Relaxed structures from a DFT study of Al at the Σ7 (21-30)[0001] symmetric tilt grain boundary in hcp Ru

They can include metastable forms and reference structures, such as a clean host or a free molecule. Learned potentials proposed many of the starting structures, and made any amorphous part.

A bicrystal and its third vector (AlRu107), relaxed in r2SCAN:
108
Lattice="4.2623 7.1544 -0.0063 -4.2623 7.1544 -0.0063 0 -0.0215 24.5055" pbc="T T T"
Ru 1.067 2.714 0.56
Ru -1.065 4.31 0.601
Ru 1.065 9.868 0.56
Ru -1.065 11.467 0.587
Ru -3.197 7.281 0.974
Ru 1.067 7.282 0.98
Ru -1.065 8.838 1.767
Ru 3.197 8.838 1.773
Ru 1.066 4.814 2.068
Ru 1.066 11.968 2.068
Ru -1.065 6.3 2.34
Ru 3.197 6.3 2.335
Ru 1.066 2.234 3.129
Ru 1.066 9.388 3.129
Ru -1.065 3.783 3.307
Ru -1.065 10.937 3.294
Ru -3.197 6.845 3.835
Ru 1.067 6.845 3.829
Ru -1.065 8.36 4.28
Ru 3.198 8.36 4.285
Ru 1.067 4.29 4.775
Ru 1.066 11.445 4.775
Ru -1.065 5.836 5.038
Ru 3.198 5.835 5.032
Ru -3.196 8.877 5.729
Ru 1.067 8.876 5.735
Ru -1.065 3.257 5.989
Ru -1.064 10.41 5.98
Ru -3.196 6.343 6.522
Ru 1.065 6.343 6.516
Ru -1.065 7.871 6.917
Ru 3.197 7.868 6.921
Ru 1.066 3.785 7.443
Ru 1.066 10.94 7.443
Ru -1.065 5.321 7.679
Ru -1.065 12.473 7.667
Ru -3.195 8.397 8.393
Ru 1.065 8.397 8.399
Ru -1.065 2.768 8.683
Ru -1.065 9.933 8.675
Ru -3.195 5.831 9.11
Ru 1.067 5.831 9.104
Ru -1.065 7.346 9.537
Ru 3.198 7.35 9.536
Ru 1.075 3.265 10.152
Ru 1.058 10.419 10.152
Ru -1.065 4.817 10.283
Ru -1.065 11.984 10.284
Ru -3.171 7.85 11.158
Ru 1.042 7.851 11.164
Ru -1.064 2.2 11.399
Ru -1.065 9.359 11.429
Ru -3.184 5.509 11.647
Ru 1.053 5.51 11.64
Ru 1.059 2.828 12.845
Ru -1.065 4.42 12.82
Ru 1.074 9.983 12.845
Ru -1.065 11.636 12.828
Al 3.198 7.133 12.962
Ru -1.065 6.999 13.252
Ru -3.174 5.471 14.049
Ru 1.046 5.471 14.043
Ru -1.065 2.291 14.326
Ru -1.064 9.484 14.309
Ru 1.045 7.95 14.599
Ru -3.176 7.95 14.592
Ru -1.064 4.878 15.396
Ru -1.064 12.045 15.404
Ru 1.068 3.338 15.561
Ru 1.064 10.493 15.561
Ru -1.065 7.432 16.09
Ru 3.197 7.411 16.163
Ru -3.185 5.915 16.567
Ru 1.055 5.914 16.561
Ru -1.065 2.825 17.038
Ru -1.065 10.001 17.022
Ru -3.19 8.45 17.291
Ru 1.061 8.449 17.298
Ru -1.065 5.401 18.016
Ru 3.197 5.398 18.013
Ru 1.064 3.862 18.255
Ru 1.069 11.016 18.255
Ru -1.065 7.934 18.775
Ru 3.197 7.934 18.768
Ru -3.192 6.409 19.203
Ru 1.063 6.409 19.196
Ru -1.065 3.33 19.718
Ru -1.065 10.483 19.704
Ru 1.065 1.799 19.935
Ru 1.067 8.953 19.935
Ru -1.065 5.878 20.674
Ru 3.197 5.877 20.67
Ru 1.066 4.347 20.94
Ru 1.066 11.501 20.94
Ru -1.065 8.439 21.363
Ru 3.197 8.435 21.371
Ru -3.196 6.92 21.833
Ru 1.066 6.92 21.828
Ru -1.065 3.864 22.428
Ru -1.065 11.019 22.416
Ru 1.067 2.291 22.536
Ru 1.065 9.446 22.536
Ru -1.065 6.403 23.463
Ru 3.197 6.407 23.452
Ru 1.066 4.944 23.698
Ru 1.066 12.099 23.698
Ru -1.065 8.77 23.892
Ru 3.197 8.772 23.898
